Relaxed structures: I4/mmm Ba4As2O(001) on Pmc21 AlInN2(010) [wurtzite (10-10)]

2 cells of Ba4As2O(001) on 3 of AlInN2(010), with [010] along [001]; the film is strained by +4.5% and −4.0% in the plane and +0.0% along its normal. The learned potential PET-MAD placed the film on the substrate, for up to three pairs of terminations. DFT then relaxed up to 6 Å on each side of the interface, with the rest of the substrate held and the rest of the film rigid, and the same atoms of each slab alone.

The interface (24 Al, 12 As, 24 Ba, 24 In, 48 N and 6 O atoms), relaxed in r2SCAN+rVV10:
138
Lattice="0 5.3682 0 -9.8641 0 0 0 0 60.48" pbc="T T F"
N -6.577 3.134 7.051
N -3.288 3.134 7.051
N 0 3.134 7.051
In -6.578 5.17 7.209
In -3.29 5.17 7.209
In -0.002 5.17 7.209
Al -8.22 2.661 7.834
Al -4.932 2.661 7.834
Al -1.644 2.661 7.834
N -8.222 0.783 8.073
N -4.934 0.783 8.073
N -1.646 0.783 8.073
N -8.221 3.475 9.599
N -4.933 3.475 9.599
N -1.645 3.475 9.599
Al -8.22 5.346 9.814
Al -4.932 5.346 9.814
Al -1.644 5.346 9.814
N -6.577 0.509 10.629
N -3.289 0.509 10.629
N -0.001 0.509 10.629
In -6.577 2.694 10.693
In -3.289 2.694 10.693
In -0.001 2.694 10.693
In -6.576 5.364 12.724
In -3.288 5.364 12.724
In 0 5.364 12.724
N -6.576 3.183 12.803
N -3.288 3.183 12.803
N 0 3.183 12.803
Al -8.22 2.673 13.667
Al -4.932 2.673 13.667
Al -1.644 2.673 13.667
N -8.22 0.796 13.819
N -4.932 0.796 13.819
N -1.644 0.796 13.819
N -8.22 3.481 15.363
N -4.932 3.481 15.363
N -1.644 3.481 15.363
Al -8.22 5.357 15.516
Al -4.932 5.357 15.516
Al -1.644 5.357 15.516
N -6.576 0.499 16.379
N -3.288 0.499 16.379
N 0 0.499 16.379
In -6.576 2.68 16.459
In -3.288 2.68 16.459
In 0 2.68 16.459
In -6.576 5.364 18.486
In -3.288 5.364 18.486
In 0 5.364 18.486
N -6.576 3.183 18.566
N -3.288 3.183 18.566
N 0 3.183 18.566
Al -8.22 2.673 19.429
Al -4.932 2.673 19.429
Al -1.644 2.673 19.429
N -8.22 0.796 19.582
N -4.932 0.796 19.582
N -1.644 0.796 19.582
N -8.22 3.481 21.125
N -4.932 3.481 21.125
N -1.644 3.481 21.125
Al -8.22 5.357 21.278
Al -4.932 5.357 21.278
Al -1.644 5.357 21.278
N -6.576 0.499 22.141
N -3.288 0.499 22.141
N 0 0.499 22.141
In -6.576 2.68 22.221
In -3.288 2.68 22.221
In 0 2.68 22.221
In -9.856 5.364 24.248
In -6.582 5.364 24.248
In -3.287 5.354 24.218
N -6.558 3.185 24.326
N -0.015 3.185 24.326
N -3.287 3.184 24.353
Al -8.219 2.671 25.155
Al -4.928 2.661 25.219
Al -1.645 2.661 25.219
N -8.219 0.801 25.325
N -4.916 0.784 25.301
N -1.658 0.784 25.301
N -8.218 3.503 26.824
N -4.936 3.452 26.97
N -1.637 3.451 26.97
Al -4.892 5.36 26.988
Al -1.681 5.36 26.988
Al -8.218 0.007 27.059
N -6.536 0.499 27.858
N -0.036 0.499 27.858
N -3.286 0.45 27.959
In -9.772 2.646 27.979
In -6.664 2.646 27.979
In -3.286 2.63 28.107
Ba -5.393 0.121 30.058
Ba -1.18 0.122 30.058
As -8.218 2.944 30.458
As -3.286 2.854 30.845
Ba -8.218 0.23 32.704
Ba -3.286 0.206 33.117
Ba -5.801 2.881 33.176
Ba -0.772 2.881 33.177
O -5.792 0.18 33.307
O -0.779 0.179 33.307
As -8.218 2.871 35.371
As -3.286 2.871 35.371
Ba -5.752 0.187 36.043
Ba -0.82 0.187 36.043
Ba -8.217 2.87 38.625
Ba -3.285 2.87 38.625
As -5.752 0.186 39.297
As -0.82 0.186 39.297
Ba -8.218 0.187 41.646
Ba -3.286 0.187 41.646
O -8.218 2.871 41.646
Ba -5.752 2.87 41.646
O -3.286 2.871 41.646
Ba -0.82 2.87 41.646
As -5.752 0.187 43.995
As -0.82 0.187 43.995
Ba -8.217 2.871 44.667
Ba -3.285 2.871 44.667
Ba -5.751 0.186 47.249
Ba -0.819 0.186 47.249
As -8.218 2.87 47.92
As -3.286 2.87 47.92
Ba -8.225 0.187 50.316
Ba -3.293 0.187 50.316
Ba -5.76 2.877 50.525
Ba -0.828 2.877 50.525
O -5.758 0.193 50.863
O -0.826 0.193 50.863
As -8.228 2.87 52.69
As -3.296 2.87 52.69
Ba -5.753 0.204 53.407
Ba -0.821 0.204 53.407

The strained slab of I4/mmm Ba4As2O(001) alone (12 As, 24 Ba and 6 O atoms), relaxed in r2SCAN+rVV10:
42
Lattice="0 5.3682 0 -9.8641 0 0 0 0 38.4" pbc="T T F"
Ba -5.746 0.201 7.494
Ba -0.826 0.202 7.494
As -8.219 2.871 8.159
As -3.287 2.872 8.157
O -5.749 0.193 10.032
O -0.822 0.193 10.033
Ba -5.754 2.881 10.326
Ba -0.821 2.881 10.326
Ba -8.219 0.197 10.533
Ba -3.287 0.197 10.547
As -8.216 2.873 12.922
As -3.284 2.873 12.922
Ba -5.749 0.189 13.594
Ba -0.817 0.189 13.594
Ba -8.215 2.873 16.176
Ba -3.283 2.873 16.176
As -5.75 0.188 16.847
As -0.818 0.188 16.847
Ba -8.216 0.189 19.197
Ba -3.284 0.189 19.197
O -8.216 2.873 19.197
Ba -5.75 2.872 19.197
O -3.284 2.873 19.197
Ba -0.818 2.872 19.197
As -5.75 0.189 21.546
As -0.818 0.189 21.546
Ba -8.215 2.873 22.217
Ba -3.283 2.873 22.217
Ba -5.749 0.189 24.799
Ba -0.817 0.189 24.799
As -8.216 2.872 25.471
As -3.284 2.872 25.471
Ba -8.223 0.19 27.866
Ba -3.29 0.19 27.866
Ba -5.758 2.879 28.076
Ba -0.826 2.879 28.076
O -5.756 0.196 28.414
O -0.824 0.196 28.414
As -8.226 2.872 30.241
As -3.294 2.872 30.241
Ba -5.751 0.206 30.957
Ba -0.819 0.206 30.957
